Relaxed surfaces of Ba3SiO4 (I4/mcm)

Miller indices refer to the conventional cell with roughly a = 7.4 Å, c = 11.3 Å. A slab's termination, or an adsorbate's site, needn't be the most stable one. Unless it was free, the lattice is the bulk crystal's, which may come from another functional.

A (112) slab (18 Ba, 24 O and 6 Si atoms), relaxed in r2SCAN with the first 20 atoms held:
48
Lattice="7.723 0 0 0 10.2516 0 0 0 27.3022" pbc="T T F"
Ba 5.562 0 11.734
Ba 5.562 5.126 11.734
Ba 1.701 5.829 11.734
Ba 1.701 9.549 11.734
O 3.977 7.689 12.009
O 3.111 1.258 12.985
O 3.111 3.868 12.985
Ba 0.466 2.563 13.125
O 5.478 2.563 13.341
Si 3.861 2.563 13.651
Si 3.861 7.689 13.651
O 2.245 7.689 13.961
Ba 7.257 7.689 14.177
O 4.612 6.384 14.317
O 4.612 8.994 14.317
O 3.746 2.563 15.293
Ba 2.16 0 15.568
Ba 6.022 0.703 15.568
Ba 6.022 4.423 15.568
Ba 2.16 5.126 15.568
Ba 0.208 0.027 7.998
Ba 0.207 5.099 8
O 7.703 2.564 8.412
Ba 3.958 7.69 8.971
O 0.976 7.689 9.402
O 6.317 6.383 9.505
O 6.319 8.998 9.504
Ba 3.144 2.562 9.97
Si 7.257 2.563 9.982
Si 7.169 7.69 9.985
O 5.653 2.562 10.257
O 0.222 1.229 10.679
O 0.22 3.898 10.68
O 7.312 7.691 11.623
O 0.411 2.561 15.68
O 7.503 6.353 16.622
O 7.501 9.022 16.623
O 2.07 7.69 17.045
Si 0.554 2.561 17.317
Si 0.466 7.688 17.32
Ba 4.579 7.689 17.333
O 1.404 1.254 17.798
O 1.406 3.868 17.797
O 6.747 2.562 17.9
Ba 3.765 2.561 18.331
O 0.02 7.687 18.891
Ba 7.516 5.152 19.302
Ba 7.515 10.224 19.304

A (112) slab (18 Ba, 24 O and 6 Si atoms), relaxed in r2SCAN with the first 26 atoms held:
48
Lattice="7.723 0 0 0 10.2516 0 0 0 30.5866" pbc="T T F"
O 4.03 1.258 12.71
O 4.03 3.868 12.71
Ba 1.385 2.563 12.851
O 6.397 2.563 13.066
Si 4.78 2.563 13.376
Si 4.78 7.689 13.376
O 3.164 7.689 13.686
Ba 0.453 7.689 13.902
O 5.531 6.384 14.042
O 5.531 8.994 14.042
O 4.665 2.563 15.018
Ba 3.079 0 15.293
Ba 6.941 0.703 15.293
Ba 6.941 4.423 15.293
Ba 3.079 5.126 15.293
O 1.494 2.563 15.568
O 0.628 6.384 16.544
O 0.628 8.994 16.544
Ba 5.706 7.689 16.685
O 2.995 7.689 16.9
Si 1.378 2.563 17.21
Si 1.378 7.689 17.21
O 7.485 2.563 17.52
Ba 4.774 2.563 17.736
O 2.129 1.258 17.876
O 2.129 3.868 17.876
Ba 4.275 2.563 8.363
O 1.816 2.563 8.571
O 6.754 2.563 9.422
Si 0.663 2.563 9.697
O 0.919 1.23 10.689
O 0.919 3.896 10.689
Ba 2.743 5.634 11.163
Ba 2.743 9.743 11.163
Ba 6.35 0.224 11.302
Ba 6.35 4.902 11.302
O 4.945 7.689 11.747
O 1.214 7.689 18.839
Ba 7.532 0.224 19.285
Ba 7.532 4.902 19.285
Ba 3.416 5.634 19.423
Ba 3.416 9.743 19.423
O 5.24 1.23 19.898
O 5.24 3.896 19.898
Si 5.496 2.563 20.889
O 7.128 2.563 21.165
O 4.343 2.563 22.015
Ba 1.884 2.563 22.224

A (001) slab (12 Ba, 16 O and 4 Si atoms), relaxed in r2SCAN with the first 12 atoms held:
32
Lattice="7.2489 0 0 0 7.2489 0 0 0 27.3535" pbc="T T F"
O 2.702 0.923 11.792
O 6.326 2.702 11.792
O 0.923 4.547 11.792
O 4.547 6.326 11.792
Ba 4.94 1.315 13.677
Ba 1.315 2.309 13.677
Ba 5.934 4.94 13.677
Ba 2.309 5.934 13.677
O 2.702 0.923 15.561
O 6.326 2.702 15.561
O 0.923 4.547 15.561
O 4.547 6.326 15.561
Ba 3.623 0.002 7.642
Ba 0.001 3.626 7.642
O 4.549 0.925 9.802
O 0.925 2.7 9.801
O 6.325 4.549 9.802
O 2.7 6.325 9.801
Ba 7.248 0.002 10.417
Ba 3.626 3.626 10.417
Si 3.624 0 10.795
Si 0 3.625 10.795
Si 3.625 0 16.558
Si 0 3.624 16.558
Ba 3.623 3.623 16.936
Ba 0.001 7.247 16.936
O 4.549 0.924 17.553
O 0.924 2.7 17.552
O 6.324 4.549 17.553
O 2.7 6.324 17.552
Ba 7.248 3.623 19.712
Ba 3.626 7.247 19.712

A (301) slab (30 Ba, 40 O and 10 Si atoms), relaxed in r2SCAN with the first 36 atoms held:
80
Lattice="7.2489 0 0 -3.6245 17.7053 0 0 0 29.7812" pbc="T T F"
Ba 2.309 0.269 12.421
O 0.923 16.049 12.419
Ba 1.315 6.127 12.63
O -0.923 8.052 12.632
O 0.923 10.017 13.043
Si 0 14.878 13.117
Ba 3.624 14.878 13.117
O 4.547 2.034 13.191
O 2.702 3.999 13.602
Ba 4.94 5.924 13.603
Ba -1.315 11.782 13.813
O 0.923 13.707 13.814
O -0.923 15.672 14.225
Ba 0 2.827 14.299
Si 3.624 2.827 14.299
O 2.702 7.688 14.373
O 4.547 9.653 14.784
Ba 2.309 11.578 14.786
O 2.702 1.656 14.997
Ba 1.315 17.436 14.995
O 4.547 3.621 15.408
Ba 0 8.482 15.482
Si 3.624 8.482 15.482
O -2.702 13.342 15.556
O 2.702 15.307 15.967
Ba -2.309 17.233 15.968
Ba 2.309 5.385 16.178
O 4.547 7.31 16.18
O 2.702 9.275 16.59
O 6.326 1.292 16.738
Ba 0 14.136 16.664
Si 3.624 14.136 16.664
O 0.923 3.257 17.149
Ba 5.934 5.182 17.151
Ba 4.94 11.04 17.361
O 2.702 12.965 17.362
Ba 6.378 1.209 7.993
Ba 1.202 6.845 9.046
O -2.284 14.987 9
O 2.704 16.669 9.115
Ba 0.121 15.628 9.646
Si 3.731 15.602 9.846
O 6.214 2.829 9.924
Ba -2.245 12.524 9.872
O 1.107 4.599 10.296
O 2.857 14.328 10.463
Ba 3.647 3.55 10.789
O 1.064 8.45 10.93
Si 0.032 3.544 10.953
Ba 1.311 12.292 11.143
O -2.907 16.445 11.141
O -0.967 10.396 11.296
Ba 6.02 0.493 11.489
O 0.849 2.312 11.694
Si 0 9.216 11.925
Ba 3.765 9.079 11.959
O -0.893 14.062 11.997
O -0.79 4.36 12.131
O 0.79 6.949 17.65
Ba 3.484 2.23 17.822
O -2.732 14.952 17.784
Si 0 2.093 17.856
O -0.849 8.997 18.087
Ba 1.229 10.816 18.292
O 0.967 0.913 18.485
O -0.717 12.569 18.641
Ba 2.314 16.722 18.638
Si -0.032 7.765 18.828
O 6.185 2.858 18.852
Ba 3.602 7.759 18.992
O 0.767 14.686 19.318
O -1.107 6.71 19.485
O 1.034 8.48 19.857
Si -0.107 13.412 19.935
Ba -1.379 16.49 19.91
Ba 3.504 13.386 20.135
Ba 6.047 4.464 20.735
O 0.92 12.346 20.667
O -1.341 14.027 20.781
Ba 0.871 10.1 21.788
